Relaxed point defects in InAgS2 (Pna21)

Each is one defect in a periodic cell, named by the atoms that it adds and removes. Nearby atoms may have rearranged, and its site needn't be the most stable one. Unless it was free, the lattice is the bulk crystal's, which may come from another functional.

One interstitial H atom (Ag12HIn12S24, charge +1), loosely relaxed in r2SCAN+rVV10:
49
Lattice="-7.007 0 6.7182 0 -8.2479 6.7182 7.007 8.2479 6.7182" pbc="T T T"
S 0.512 0.978 2.439
In -0.587 -1.064 3.327
S -0.492 -1.007 5.805
S 2.994 5.146 5.832
S -0.61 -5.182 5.889
S -4.11 1.085 5.918
S 2.902 1.083 5.928
S -0.613 3.092 5.885
Ag 0.632 -3.147 6.605
Ag -2.868 -1.015 6.677
In 0.55 1.044 6.676
In 4.08 3.108 6.712
S -3.103 -5.042 9.084
S 0.716 -2.819 9.188
S -2.965 -1.006 9.207
S 0.498 1.054 9.152
S -3.044 3.114 9.166
S 3.982 3.148 9.172
S 0.564 5.187 9.234
S -6.441 -3.085 9.266
S 4.109 -0.971 9.287
S 4.082 7.242 9.255
H 0.113 -3.868 9.798
In 2.912 5.196 10.014
Ag -4.09 -7.158 10.122
In -4.113 -3.027 10.067
In 3.131 -3.049 10.114
In -0.704 -0.841 10.119
Ag -4.157 1.04 10.148
Ag 2.838 1.089 10.124
Ag -0.671 3.112 10.093
Ag 6.345 3.059 10.072
Ag -1.116 -5.775 10.27
S -3.969 -3.057 12.532
S -0.51 -0.981 12.548
S 2.995 5.163 12.482
S -0.484 7.222 12.513
S 2.903 1.043 12.63
S -0.595 3.098 12.613
In 4.036 3.113 13.327
In -6.47 -7.221 13.393
In -2.971 -5.124 13.41
Ag 0.619 -3.072 13.434
In 0.566 1.075 13.427
Ag -2.873 -0.974 13.499
Ag 4.174 -1.02 13.455
Ag 0.659 5.157 13.465
S 0.537 1.03 15.894
In -0.534 -1.002 16.761

One interstitial H atom (Ag12HIn12S24, charge -1), loosely relaxed in r2SCAN+rVV10:
49
Lattice="-7.007 0 6.7182 0 -8.2479 6.7182 7.007 8.2479 6.7182" pbc="T T T"
S 0.411 0.764 2.531
In -0.821 -1.336 3.46
H -1.795 -2.861 4.055
S 3.022 5.132 5.783
S -0.47 -0.954 5.913
S 2.912 1.062 5.907
S -0.564 3.134 5.942
S -0.573 -5.17 5.96
S -4.132 1.056 5.958
In 0.58 1.087 6.741
In 4.075 3.097 6.69
Ag 0.651 -3.072 6.761
Ag -2.859 -1.07 6.757
S 4.004 3.104 9.133
S -2.933 -5.085 9.205
S -6.319 -3.105 9.217
S 4.155 -1.09 9.248
S 0.547 1.013 9.219
S -2.995 3.1 9.155
S 3.945 7.471 9.163
S 0.592 -3.129 9.303
S -2.871 -0.966 9.31
S 0.814 5.173 9.367
In 2.959 -3.101 10.034
In -4.016 -3.034 10.025
Ag -0.598 3.162 10.004
Ag -0.54 -5.329 10.119
In -0.522 -1.049 10.057
Ag 2.946 0.999 10.073
Ag -4.255 1.079 10.103
Ag 6.407 3.131 10.143
Ag -4.295 -7.026 10.167
In 3.3 5.274 10.167
S -3.985 -3.105 12.514
S -0.441 -1.015 12.535
S -0.521 7.284 12.488
S 2.917 1.143 12.605
S -0.614 3.068 12.555
S 2.879 5.159 12.637
In -2.935 -5.154 13.391
Ag -2.829 -1.022 13.431
Ag 4.117 -1.004 13.403
In 0.577 1.07 13.386
In 4.075 3.171 13.443
Ag 0.479 5.173 13.442
In -6.48 -7.228 13.526
Ag 0.696 -3.054 13.584
S 0.409 1.028 15.846
In -0.475 -1.097 16.736
